Relaxed surfaces of V9B16Hg2 (P-6m2)

Miller indices refer to the conventional cell with roughly a = 3.0 Å, c = 31.3 Å. A slab's termination, or an adsorbate's site, needn't be the most stable one. Unless it was free, the lattice is the bulk crystal's, which may come from another functional.

A (0001) slab (16 B, 2 Hg and 9 V atoms), relaxed in r2SCAN:
27
Lattice="2.9943 0 0 -1.4972 2.5932 0 0 0 42.9928" pbc="T T F"
Hg 0 1.729 7.282
V 0 0 9.583
B 1.497 0.864 10.922
B 0 1.729 10.922
V 0 0 12.47
B 1.497 0.864 13.962
B 0 1.729 13.958
V 0 0 15.482
B 1.497 0.864 16.979
B 0 1.729 16.98
V 0 0 18.488
B 1.497 0.864 19.991
B 0 1.729 19.991
V 0 0 21.496
B 1.497 0.864 23.002
B 0 1.729 23.002
V 0 0 24.505
B 1.497 0.864 26.014
B 0 1.729 26.013
V 0 0 27.51
B 1.497 0.864 29.031
B 0 1.729 29.035
V 0 0 30.523
B 1.497 0.864 32.071
B 0 1.729 32.071
V 0 0 33.409
Hg 0 1.729 35.711

A (10-15) slab (80 B, 10 Hg and 45 V atoms), relaxed in r2SCAN with the first 81 atoms held:
135
Lattice="2.9943 0 0 1.4972 34.0084 0 0 0 30.2625" pbc="T T F"
B 2.994 4.326 11.715
V 2.994 9.034 11.787
B 2.994 31.773 11.814
V 1.497 2.59 11.934
B 1.497 25.222 11.917
B 2.994 18.636 12.006
V 1.497 30.054 12.04
B 1.497 7.465 12.075
V 2.994 23.509 12.146
B 2.994 0.877 12.163
Hg 2.994 14.604 12.214
V 1.497 17.065 12.294
B 2.994 28.334 12.266
B 1.497 21.772 12.365
B 2.994 7.134 12.873
B 1.497 0.548 12.962
V 1.497 5.379 13.084
B 1.497 28.005 13.065
B 2.994 21.444 13.164
V 1.497 32.834 13.187
B 2.994 3.668 13.314
V 2.994 26.285 13.291
V 1.497 19.731 13.393
B 2.994 31.114 13.412
Hg 1.497 10.836 13.465
B 1.497 24.563 13.516
B 2.994 17.975 13.604
B 1.497 3.337 14.112
V 1.497 8.045 14.184
B 1.497 30.785 14.212
V 2.994 1.602 14.332
B 2.994 24.233 14.315
B 1.497 17.647 14.404
V 2.994 29.065 14.437
B 2.994 6.476 14.472
V 1.497 22.52 14.543
Hg 1.497 13.616 14.611
B 2.994 33.896 14.56
V 2.994 16.076 14.691
B 1.497 27.346 14.663
B 2.994 20.783 14.762
B 1.497 6.145 15.27
B 1.497 33.568 15.359
V 2.994 4.39 15.482
B 2.994 27.016 15.463
B 1.497 20.455 15.562
V 2.994 31.845 15.584
B 1.497 2.679 15.711
V 1.497 25.296 15.688
V 2.994 18.743 15.791
B 1.497 30.125 15.81
Hg 2.994 9.847 15.862
B 2.994 23.575 15.913
B 1.497 16.986 16.001
B 2.994 2.348 16.51
V 2.994 7.057 16.581
B 2.994 29.796 16.609
V 1.497 0.613 16.729
B 1.497 23.244 16.712
B 2.994 16.658 16.801
V 1.497 28.076 16.835
B 1.497 5.488 16.869
V 2.994 21.531 16.941
Hg 2.994 12.627 17.008
B 1.497 32.908 16.957
V 1.497 15.088 17.088
B 2.994 26.357 17.061
B 1.497 19.795 17.159
B 2.994 5.157 17.668
B 2.994 32.579 17.757
V 1.497 3.402 17.879
B 1.497 26.027 17.86
B 2.994 19.466 17.959
V 1.497 30.857 17.981
B 2.994 1.691 18.108
V 2.994 24.307 18.086
V 1.497 17.754 18.188
B 2.994 29.137 18.207
Hg 1.497 8.858 18.259
B 1.497 22.586 18.311
B 2.994 15.998 18.399
B 1.497 9.129 7.449
B 2.994 8.99 7.968
V 1.497 7.249 8.446
V 2.994 0.594 8.608
B 2.994 5.612 8.575
B 2.994 33.038 8.665
B 1.497 5.147 9.116
B 1.497 32.567 9.246
V 1.497 9.954 9.339
B 1.497 1.859 9.66
V 2.994 3.588 9.673
B 2.994 8.397 9.672
V 2.994 30.973 9.794
B 1.497 29.307 9.907
B 2.994 1.514 10.538
B 1.497 8.078 10.464
B 2.994 28.837 10.465
Hg 2.994 11.978 10.731
V 2.994 6.354 10.759
V 2.994 33.806 10.823
B 1.497 4.638 10.892
V 1.497 27.265 11.037
B 1.497 32.076 11
B 2.994 25.589 11.186
B 1.497 18.926 11.444
B 1.497 1.335 18.829
V 1.497 6.151 18.889
B 1.497 28.766 18.958
V 1.497 33.687 18.965
B 2.994 22.276 19.13
V 2.994 27.096 19.092
B 1.497 15.67 19.207
V 1.497 20.563 19.296
Hg 1.497 11.436 19.359
B 2.994 18.855 19.547
B 2.994 32.023 19.486
V 2.994 14.026 19.718
B 1.497 25.516 19.659
B 1.497 31.751 19.944
B 2.994 25.044 20.217
V 1.497 23.371 20.342
B 1.497 18.543 20.358
V 2.994 16.832 20.543
Hg 2.994 7.619 20.887
B 1.497 15.176 20.883
B 2.994 21.787 20.899
B 1.497 21.312 21.446
V 1.497 13.137 21.529
V 2.994 19.664 21.562
B 2.994 14.813 21.774
Hg 2.994 10.649 22.108
B 1.497 18.08 22.117
B 2.994 17.622 22.714
V 1.497 16.068 22.8

A (10-14) slab (80 B, 10 Hg and 45 V atoms), relaxed in r2SCAN with the first 79 atoms held:
135
Lattice="2.9943 0 0 0 33.1066 0 0 0 30.3557" pbc="T T F"
V 1.497 17.733 11.729
B 1.497 28.7 11.706
V 0 9.686 11.804
Hg 0 15.273 11.827
B 0 31.826 11.827
B 0 4.985 12.074
V 0 27.001 12.056
B 1.497 8.142 12.205
B 0 22.163 12.28
V 1.497 3.27 12.418
B 1.497 25.3 12.405
V 1.497 20.472 12.632
B 1.497 31.555 12.648
B 0 1.578 12.77
B 0 7.87 13.026
B 0 18.735 12.969
V 0 29.857 12.998
B 0 25.028 13.225
Hg 1.497 11.605 13.348
B 1.497 28.158 13.348
V 1.497 6.135 13.363
B 1.497 1.308 13.591
V 1.497 23.337 13.577
B 0 4.445 13.716
B 1.497 18.466 13.791
B 0 21.62 13.921
V 0 32.713 13.94
V 0 16.921 14.191
B 0 27.887 14.168
V 1.497 8.874 14.267
Hg 1.497 14.46 14.29
B 1.497 31.014 14.29
B 1.497 4.173 14.536
V 1.497 26.188 14.518
B 0 7.33 14.668
B 1.497 21.351 14.743
V 0 2.458 14.881
B 0 24.488 14.867
V 0 19.659 15.095
B 0 30.743 15.111
B 1.497 0.765 15.233
B 1.497 17.923 15.432
B 1.497 7.057 15.488
V 1.497 29.044 15.46
B 1.497 24.216 15.688
V 0 5.322 15.826
Hg 0 10.792 15.81
B 0 27.346 15.81
V 0 22.524 16.04
B 0 0.495 16.054
B 1.497 3.633 16.179
B 0 17.654 16.254
B 1.497 20.808 16.384
V 1.497 31.9 16.403
B 1.497 27.075 16.631
V 0 8.061 16.73
V 1.497 16.108 16.654
Hg 0 13.648 16.752
B 0 30.201 16.752
B 0 3.36 16.999
V 0 25.376 16.981
B 1.497 6.517 17.13
B 0 20.538 17.205
V 1.497 1.645 17.344
B 1.497 23.675 17.33
V 1.497 18.847 17.557
B 1.497 29.93 17.573
B 0 33.059 17.695
B 0 17.11 17.895
V 0 28.232 17.923
B 0 6.245 17.951
B 0 23.403 18.15
V 1.497 4.51 18.289
Hg 1.497 9.98 18.273
B 1.497 26.533 18.273
V 1.497 21.712 18.503
B 1.497 32.789 18.516
B 0 2.82 18.641
B 1.497 16.841 18.716
B 1.497 9.473 7.474
B 0 9.372 8.001
V 1.497 7.668 8.602
B 0 6.044 8.848
V 0 1.06 9.242
V 1.497 10.431 9.302
B 1.497 5.62 9.423
B 1.497 32.613 9.411
B 0 8.899 9.742
B 0 32.187 10.028
V 0 4.105 10.09
B 1.497 2.385 10.206
Hg 0 12.553 10.539
B 1.497 8.638 10.555
B 1.497 19.54 10.706
V 1.497 30.655 10.694
B 0 29.007 10.949
V 0 6.94 10.973
B 0 2.103 11.106
B 1.497 5.24 11.231
B 0 19.24 11.181
V 0 24.041 11.337
V 1.497 0.415 11.515
B 1.497 22.481 11.496
V 0 31.085 18.835
B 0 20.025 18.859
V 1.497 7.329 19.097
B 0 26.282 19.116
Hg 1.497 12.621 19.164
V 0 15.226 19.321
B 1.497 29.468 19.339
B 1.497 2.52 19.385
V 1.497 24.585 19.375
V 0 0.879 19.637
B 1.497 19.759 19.686
B 0 22.907 19.786
V 0 18.07 19.984
B 0 29.094 20.014
V 1.497 27.445 20.244
B 1.497 32.37 20.289
B 1.497 16.428 20.417
B 1.497 22.652 20.624
B 0 32.133 20.757
V 0 20.952 20.929
B 0 25.912 20.925
Hg 0 8.947 20.988
V 1.497 14.445 21.204
B 0 16.117 21.335
B 1.497 19.325 21.421
B 1.497 25.489 21.494
V 0 23.857 21.723
Hg 0 11.992 21.951
B 0 18.954 22.124
V 1.497 17.412 22.288
B 1.497 22.237 22.382
B 0 22 22.845

A (10-13) slab (80 B, 10 Hg and 45 V atoms), relaxed in r2SCAN with the first 83 atoms held:
135
Lattice="2.9943 0 0 1.4972 32.3879 0 0 0 30.8516" pbc="T T F"
B 1.497 0.006 11.592
B 1.497 29.267 11.708
V 2.994 4.589 11.835
B 1.497 23 11.938
B 2.994 19.845 12.048
B 1.497 9.221 12.091
Hg 2.994 12.97 12.128
V 2.994 27.6 12.186
B 1.497 2.928 12.315
B 1.497 32.186 12.431
V 2.994 7.517 12.56
V 1.497 18.334 12.565
B 1.497 25.931 12.664
B 2.994 22.793 12.778
Hg 2.994 15.889 12.85
V 2.994 30.519 12.909
B 1.497 5.859 13.04
B 2.994 2.721 13.154
V 2.994 10.316 13.252
V 1.497 21.134 13.258
B 1.497 28.852 13.387
B 2.994 25.722 13.503
V 1.497 1.051 13.631
B 2.994 19.428 13.726
B 1.497 8.807 13.769
B 2.994 5.65 13.879
V 1.497 24.062 13.982
B 1.497 31.771 14.109
B 2.994 28.645 14.226
V 1.497 3.966 14.352
B 2.994 22.377 14.456
B 2.994 8.598 14.608
Hg 1.497 12.347 14.645
B 1.497 19.222 14.566
V 1.497 26.977 14.704
B 2.994 2.305 14.832
B 2.994 31.563 14.948
V 1.497 6.894 15.077
V 2.994 17.711 15.082
B 2.994 25.308 15.181
B 1.497 22.171 15.295
Hg 1.497 15.266 15.367
V 1.497 29.896 15.426
B 2.994 5.236 15.557
B 1.497 2.098 15.671
V 1.497 9.694 15.77
V 2.994 20.511 15.775
B 2.994 28.229 15.904
B 1.497 25.099 16.02
V 2.994 0.428 16.148
B 1.497 18.805 16.243
B 2.994 8.185 16.287
B 1.497 5.027 16.396
V 2.994 23.439 16.499
B 2.994 31.148 16.626
B 1.497 28.022 16.743
V 2.994 3.343 16.87
B 1.497 21.754 16.973
B 1.497 7.975 17.125
B 2.994 18.599 17.083
Hg 2.994 11.724 17.162
V 2.994 26.354 17.221
B 1.497 1.682 17.349
B 1.497 30.941 17.465
V 2.994 6.271 17.594
V 1.497 17.088 17.599
B 1.497 24.685 17.698
B 2.994 21.548 17.812
Hg 2.994 14.643 17.885
V 2.994 29.274 17.943
B 1.497 4.613 18.074
B 2.994 1.475 18.188
V 2.994 9.071 18.287
V 1.497 19.888 18.292
B 1.497 27.607 18.421
B 2.994 24.476 18.537
V 2.994 32.193 18.666
B 1.497 7.562 18.804
B 2.994 18.182 18.761
B 2.994 4.404 18.913
V 1.497 22.816 19.017
B 1.497 30.525 19.143
B 2.994 27.399 19.26
B 1.497 4.004 7.568
B 2.994 3.89 8.066
V 1.497 2.222 8.775
B 1.497 9.896 8.963
B 2.994 0.611 9.135
V 1.497 5.077 9.412
B 2.994 9.811 9.493
B 1.497 0.236 9.743
B 2.994 3.498 9.81
V 1.497 8.162 10.168
B 2.994 6.476 10.424
V 1.497 31.149 10.544
B 1.497 3.304 10.655
V 1.497 10.934 10.736
B 2.994 29.522 10.935
V 2.994 1.657 11.191
B 1.497 6.264 11.303
B 2.994 9.421 11.254
B 1.497 20.053 11.452
V 2.994 24.578 11.694
V 1.497 2.812 19.276
B 2.994 21.161 19.5
B 1.497 17.966 19.607
B 2.994 7.334 19.724
V 1.497 25.744 19.666
Hg 1.497 11.146 19.769
B 2.994 30.274 19.914
V 1.497 5.643 19.984
B 2.994 24.104 20.205
V 2.994 16.417 20.337
B 1.497 20.958 20.344
V 1.497 28.646 20.306
Hg 1.497 13.84 20.38
B 2.994 3.978 20.646
V 1.497 8.597 20.679
V 2.994 19.299 20.773
B 1.497 3.851 21.149
B 1.497 23.915 21.06
B 2.994 27.182 21.107
B 1.497 17.697 21.335
V 2.994 22.244 21.492
B 1.497 26.806 21.709
B 1.497 20.66 22.107
V 2.994 25.196 22.065
V 1.497 15.791 22.291
B 2.994 17.461 22.277
Hg 2.994 10.29 22.516
B 2.994 20.346 22.838
B 1.497 23.635 22.845
V 1.497 18.823 23.123
Hg 2.994 13.412 23.229
B 2.994 23.431 23.324

A (10-10) slab (64 B, 8 Hg and 36 V atoms), relaxed in r2SCAN with the first 54 atoms held:
108
Lattice="2.9943 0 0 0 31.4397 0 0 0 25.7971" pbc="T T F"
B 1.497 1.503 10.738
B 1.497 4.514 10.738
B 1.497 7.531 10.738
B 1.497 10.569 10.738
B 1.497 20.871 10.738
B 1.497 23.909 10.738
B 1.497 26.926 10.738
B 1.497 29.936 10.738
V 0 0 11.602
V 0 3.007 11.602
V 0 6.01 11.602
V 0 9.027 11.602
V 0 11.911 11.602
V 0 19.529 11.602
V 0 22.413 11.602
V 0 25.429 11.602
V 0 28.432 11.602
B 1.497 1.503 12.466
B 1.497 4.513 12.466
B 1.497 7.533 12.466
B 1.497 10.57 12.466
Hg 1.497 14.216 12.466
Hg 1.497 17.223 12.466
B 1.497 20.869 12.466
B 1.497 23.907 12.466
B 1.497 26.927 12.466
B 1.497 29.936 12.466
B 0 1.503 13.331
B 0 4.514 13.331
B 0 7.531 13.331
B 0 10.569 13.331
B 0 20.871 13.331
B 0 23.909 13.331
B 0 26.926 13.331
B 0 29.936 13.331
V 1.497 0 14.195
V 1.497 3.007 14.195
V 1.497 6.01 14.195
V 1.497 9.027 14.195
V 1.497 11.911 14.195
V 1.497 19.529 14.195
V 1.497 22.413 14.195
V 1.497 25.429 14.195
V 1.497 28.432 14.195
B 0 1.503 15.06
B 0 4.513 15.06
B 0 7.533 15.06
B 0 10.57 15.06
Hg 0 14.216 15.06
Hg 0 17.223 15.06
B 0 20.869 15.06
B 0 23.907 15.06
B 0 26.927 15.06
B 0 29.936 15.06
B 1.497 10.46 7.537
B 1.497 20.983 7.541
B 1.497 1.506 7.561
B 1.497 26.925 7.566
B 0 1.505 8.079
B 0 10.502 8.078
B 0 20.94 8.078
B 0 26.925 8.08
V 1.497 11.906 9.009
V 1.497 19.534 9.006
V 1.497 0.051 9.137
V 1.497 2.957 9.13
V 1.497 9.072 9.135
V 1.497 22.367 9.14
V 1.497 25.472 9.137
V 1.497 28.381 9.137
V 1.497 6.022 9.232
Hg 0 14.274 9.483
Hg 0 17.167 9.485
B 0 4.528 9.792
B 0 7.515 9.799
B 0 23.914 9.806
B 0 29.936 9.797
B 0 1.504 9.876
B 0 10.563 9.878
B 0 20.875 9.879
B 0 26.927 9.877
B 1.497 4.503 15.934
B 1.497 7.548 15.931
B 1.497 23.906 15.917
B 1.497 29.935 15.922
B 1.497 1.504 16
B 1.497 10.572 16.013
B 1.497 20.868 16.007
B 1.497 26.923 15.999
V 0 3.065 16.648
V 0 8.993 16.645
V 0 12.04 16.624
V 0 19.405 16.629
V 0 22.446 16.663
V 0 25.362 16.663
V 0 28.477 16.66
V 0 31.386 16.66
V 0 6.026 16.758
B 1.497 4.394 17.74
B 1.497 7.673 17.731
B 1.497 23.896 17.71
B 1.497 29.937 17.72
Hg 1.497 14.175 17.937
Hg 1.497 17.27 17.939
B 0 23.896 18.231
B 0 29.933 18.231
B 0 4.497 18.274
B 0 7.57 18.27

A (10-12) slab (80 B, 10 Hg and 45 V atoms), relaxed in r2SCAN with the first 86 atoms held:
135
Lattice="2.9943 0 0 0 31.8646 0 0 0 31.3623" pbc="T T F"
V 0 8.062 11.788
B 0 29.256 11.779
B 1.497 3.468 11.906
V 1.497 24.668 11.899
B 0 20.028 12.009
B 0 0.358 12.269
V 0 10.908 12.257
B 1.497 6.447 12.397
V 1.497 27.631 12.387
B 0 23.026 12.504
B 0 3.328 12.759
B 1.497 9.444 12.892
B 1.497 19.889 12.862
V 1.497 30.598 12.877
B 0 26.005 12.995
B 0 6.305 13.25
V 1.497 1.701 13.366
B 1.497 22.886 13.357
Hg 1.497 13.042 13.485
V 0 18.424 13.497
B 0 28.974 13.485
B 0 9.302 13.744
B 1.497 25.863 13.848
V 1.497 4.664 13.855
B 0 0.076 13.974
Hg 1.497 16.009 13.974
V 0 21.27 13.966
V 1.497 7.64 14.346
B 1.497 28.834 14.338
B 0 3.046 14.464
V 0 24.246 14.457
B 1.497 19.606 14.568
V 1.497 10.486 14.816
B 1.497 31.8 14.827
V 0 27.209 14.946
B 0 6.025 14.956
B 1.497 22.604 15.062
B 1.497 2.906 15.317
B 0 19.467 15.421
V 0 30.176 15.436
B 0 9.022 15.45
B 1.497 25.583 15.554
B 1.497 5.883 15.808
V 0 1.279 15.925
B 0 22.464 15.915
Hg 0 12.62 16.044
B 1.497 28.552 16.044
V 1.497 18.002 16.055
B 1.497 8.88 16.303
V 0 4.242 16.414
B 0 25.441 16.407
Hg 0 15.587 16.533
V 1.497 20.848 16.525
B 1.497 31.519 16.533
V 0 7.218 16.905
B 0 28.412 16.897
B 1.497 2.624 17.023
V 1.497 23.824 17.016
B 0 19.184 17.127
V 0 10.064 17.374
B 0 31.378 17.386
B 1.497 5.603 17.514
V 1.497 26.787 17.505
B 0 22.181 17.621
B 0 2.484 17.876
B 1.497 8.6 18.009
B 1.497 19.045 17.98
V 1.497 29.754 17.994
B 0 25.161 18.112
B 0 5.461 18.367
V 1.497 0.857 18.484
B 1.497 22.042 18.474
Hg 1.497 12.198 18.602
V 0 17.58 18.614
B 0 28.13 18.602
B 0 8.458 18.861
V 1.497 3.82 18.972
B 1.497 25.019 18.965
Hg 1.497 15.165 19.092
V 0 20.426 19.083
B 0 31.097 19.092
V 1.497 6.796 19.463
B 1.497 27.989 19.455
B 0 2.202 19.582
V 0 23.402 19.574
B 1.497 18.762 19.685
B 1.497 7.184 7.509
B 0 6.995 8.027
B 1.497 10.147 7.958
V 1.497 2.401 8.496
B 0 10.22 8.519
B 0 0.892 8.908
V 1.497 5.53 8.893
B 0 3.853 9.261
V 1.497 8.458 9.268
B 1.497 0.566 9.581
V 1.497 11.312 9.717
B 1.497 20.544 9.724
B 0 6.835 9.835
B 1.497 3.728 10.178
B 0 20.398 10.246
B 0 9.856 10.312
V 0 31.024 10.479
Hg 0 13.565 10.591
B 1.497 6.714 10.693
V 0 2.112 10.844
V 1.497 18.865 10.93
Hg 0 16.441 11.023
B 1.497 29.433 10.985
B 1.497 9.7 11.166
V 0 5.071 11.327
B 1.497 0.485 11.41
V 1.497 21.631 11.53
V 1.497 9.593 19.904
B 1.497 30.899 19.899
V 0 26.371 19.989
B 1.497 2.12 20.193
B 1.497 21.782 20.186
V 0 29.319 20.402
B 0 18.615 20.628
B 1.497 24.758 20.664
V 1.497 17.061 20.99
B 0 21.625 21.04
B 1.497 27.91 21.311
Hg 0 11.562 21.43
V 1.497 20.077 21.512
B 0 24.646 21.523
Hg 0 14.701 21.902
B 0 27.577 21.942
V 1.497 23.008 22.105
V 1.497 26.001 22.43
B 0 21.226 22.796
B 1.497 21.223 23.34
B 0 24.484 23.314
B 1.497 24.319 23.821
